Relaxed crystal structures

Ti5Os7Sb3 (R3m), relaxed in r2SCAN:
{"group": "R3m", "cell": {"a": 8.781, "c": 10.816}, "sites": [["Ti", "3a", 0, 0, 0], ["Ti", "3a", 0, 0, 0.5013], ["Ti", "9b", 0.8323, 0.1677, 0.1709], ["Sb", "9b", 0.1766, 0.8234, 0.3418], ["Os", "3a", 0, 0, 0.2523], ["Os", "9b", 0.1702, 0.8298, 0.5876], ["Os", "9b", 0.8305, 0.1695, 0.4185]]}

Ti5Ru7Sb3 (R3m), relaxed in r2SCAN:
{"group": "R3m", "cell": {"a": 8.737, "c": 10.758}, "sites": [["Ti", "3a", 0, 0, 0], ["Ti", "3a", 0, 0, 0.5011], ["Ti", "9b", 0.832, 0.168, 0.1714], ["Sb", "9b", 0.1756, 0.8244, 0.3413], ["Ru", "3a", 0, 0, 0.2532], ["Ru", "9b", 0.1706, 0.8294, 0.588], ["Ru", "9b", 0.8294, 0.1706, 0.4182]]}

Ti3Ru3OsSb2 (R3m), relaxed in r2SCAN:
{"group": "R3m", "cell": {"a": 4.356, "c": 26.832}, "sites": [["Sb", "3a", 0, 0, 0.002], ["Ru", "3a", 0, 0, 0.1003], ["Ti", "3a", 0, 0, 0.1988], ["Ru", "3a", 0, 0, 0.2964], ["Ti", "3a", 0, 0, 0.3958], ["Ru", "3a", 0, 0, 0.5022], ["Ti", "3a", 0, 0, 0.6023], ["Sb", "3a", 0, 0, 0.7948], ["Os", "3a", 0, 0, 0.8978]]}

Ti3Ru2Os2Sb2 (R-3m), relaxed in r2SCAN:
{"group": "R-3m", "cell": {"a": 4.349, "c": 30.843}, "sites": [["Ti", "6c", 0, 0, 0.1057], ["Os", "6c", 0, 0, 0.1938], ["Sb", "6c", 0, 0, 0.2817], ["Ru", "6c", 0, 0, 0.4177], ["Ti", "3b", 0, 0, 0.5]]}

Ti3Tc2Os2Sb2 (R-3m), relaxed in r2SCAN:
{"group": "R-3m", "cell": {"a": 4.405, "c": 27.332}, "sites": [["Ti", "6c", 0, 0, 0.0997], ["Os", "6c", 0, 0, 0.1963], ["Sb", "6c", 0, 0, 0.2962], ["Tc", "6c", 0, 0, 0.4037], ["Ti", "3b", 0, 0, 0.5]]}

Ti7Ru6Os3Sb4 (R-3m), relaxed in r2SCAN:
{"group": "R-3m", "cell": {"a": 4.362, "c": 58.861}, "sites": [["Ti", "3a", 0, 0, 0], ["Ru", "6c", 0, 0, 0.0444], ["Sb", "6c", 0, 0, 0.0896], ["Os", "6c", 0, 0, 0.1374], ["Ti", "6c", 0, 0, 0.1814], ["Ru", "6c", 0, 0, 0.2262], ["Ti", "6c", 0, 0, 0.2708], ["Ru", "6c", 0, 0, 0.3189], ["Sb", "6c", 0, 0, 0.366], ["Ti", "6c", 0, 0, 0.4535], ["Os", "3b", 0, 0, 0.5]]}

Ti7Ru5Os4Sb4 (R3m), relaxed in r2SCAN:
{"group": "R3m", "cell": {"a": 4.366, "c": 58.872}, "sites": [["Sb", "3a", 0, 0, 0.0009], ["Ru", "3a", 0, 0, 0.0458], ["Ti", "3a", 0, 0, 0.0913], ["Sb", "3a", 0, 0, 0.1786], ["Os", "3a", 0, 0, 0.2265], ["Ti", "3a", 0, 0, 0.2715], ["Os", "3a", 0, 0, 0.3158], ["Ti", "3a", 0, 0, 0.3614], ["Ru", "3a", 0, 0, 0.4079], ["Sb", "3a", 0, 0, 0.4547], ["Ru", "3a", 0, 0, 0.4994], ["Ti", "3a", 0, 0, 0.5447], ["Os", "3a", 0, 0, 0.5899], ["Ti", "3a", 0, 0, 0.6366], ["Sb", "3a", 0, 0, 0.7241], ["Ru", "3a", 0, 0, 0.7709], ["Ti", "3a", 0, 0, 0.8155], ["Ru", "3a", 0, 0, 0.8636], ["Ti", "3a", 0, 0, 0.9084], ["Os", "3a", 0, 0, 0.9522]]}

Ti7Ru6Os3Sb4 (R3m), relaxed in r2SCAN:
{"group": "R3m", "cell": {"a": 4.364, "c": 58.8}, "sites": [["Sb", "3a", 0, 0, 0.0009], ["Ru", "3a", 0, 0, 0.046], ["Ti", "3a", 0, 0, 0.0914], ["Sb", "3a", 0, 0, 0.1789], ["Os", "3a", 0, 0, 0.227], ["Ti", "3a", 0, 0, 0.272], ["Ru", "3a", 0, 0, 0.3161], ["Ti", "3a", 0, 0, 0.3616], ["Ru", "3a", 0, 0, 0.408], ["Sb", "3a", 0, 0, 0.455], ["Ru", "3a", 0, 0, 0.4997], ["Ti", "3a", 0, 0, 0.545], ["Os", "3a", 0, 0, 0.5904], ["Ti", "3a", 0, 0, 0.6371], ["Sb", "3a", 0, 0, 0.7242], ["Ru", "3a", 0, 0, 0.7711], ["Ti", "3a", 0, 0, 0.8157], ["Ru", "3a", 0, 0, 0.8639], ["Ti", "3a", 0, 0, 0.9088], ["Os", "3a", 0, 0, 0.9527]]}

Ti7Ru4Os5Sb4 (R3m), relaxed in r2SCAN:
{"group": "R3m", "cell": {"a": 4.369, "c": 58.934}, "sites": [["Sb", "3a", 0, 0, 0.0009], ["Ru", "3a", 0, 0, 0.0457], ["Ti", "3a", 0, 0, 0.0912], ["Sb", "3a", 0, 0, 0.1786], ["Os", "3a", 0, 0, 0.2267], ["Ti", "3a", 0, 0, 0.2716], ["Os", "3a", 0, 0, 0.3159], ["Ti", "3a", 0, 0, 0.3614], ["Ru", "3a", 0, 0, 0.4078], ["Sb", "3a", 0, 0, 0.4545], ["Os", "3a", 0, 0, 0.4994], ["Ti", "3a", 0, 0, 0.545], ["Os", "3a", 0, 0, 0.5901], ["Ti", "3a", 0, 0, 0.6367], ["Sb", "3a", 0, 0, 0.724], ["Ru", "3a", 0, 0, 0.7707], ["Ti", "3a", 0, 0, 0.8155], ["Ru", "3a", 0, 0, 0.8638], ["Ti", "3a", 0, 0, 0.9086], ["Os", "3a", 0, 0, 0.9523]]}

Ti7Ru6Os3Sb4 (R3m), relaxed in r2SCAN:
{"group": "R3m", "cell": {"a": 4.368, "c": 117.263}, "sites": [["Sb", "3a", 0, 0, 0.0004], ["Ru", "3a", 0, 0, 0.023], ["Ti", "3a", 0, 0, 0.0458], ["Sb", "3a", 0, 0, 0.0893], ["Ru", "3a", 0, 0, 0.1127], ["Ti", "3a", 0, 0, 0.1352], ["Ru", "3a", 0, 0, 0.1584], ["Sb", "3a", 0, 0, 0.1819], ["Ru", "3a", 0, 0, 0.2044], ["Ti", "3a", 0, 0, 0.2271], ["Os", "3a", 0, 0, 0.2497], ["Ti", "3a", 0, 0, 0.2725], ["Os", "3a", 0, 0, 0.2951], ["Ti", "3a", 0, 0, 0.3184], ["Sb", "3a", 0, 0, 0.3621], ["Ru", "3a", 0, 0, 0.3855], ["Ti", "3a", 0, 0, 0.408], ["Ru", "3a", 0, 0, 0.4312], ["Sb", "3a", 0, 0, 0.4548], ["Ru", "3a", 0, 0, 0.4773], ["Ti", "3a", 0, 0, 0.5002], ["Sb", "3a", 0, 0, 0.544], ["Os", "3a", 0, 0, 0.568], ["Ti", "3a", 0, 0, 0.5907], ["Os", "3a", 0, 0, 0.6133], ["Ti", "3a", 0, 0, 0.6359], ["Ru", "3a", 0, 0, 0.658], ["Ti", "3a", 0, 0, 0.6808], ["Ru", "3a", 0, 0, 0.704], ["Sb", "3a", 0, 0, 0.7276], ["Ru", "3a", 0, 0, 0.7501], ["Ti", "3a", 0, 0, 0.773], ["Sb", "3a", 0, 0, 0.8165], ["Ru", "3a", 0, 0, 0.84], ["Ti", "3a", 0, 0, 0.8624], ["Ru", "3a", 0, 0, 0.8865], ["Ti", "3a", 0, 0, 0.909], ["Os", "3a", 0, 0, 0.9314], ["Ti", "3a", 0, 0, 0.9543], ["Os", "3a", 0, 0, 0.9763]]}
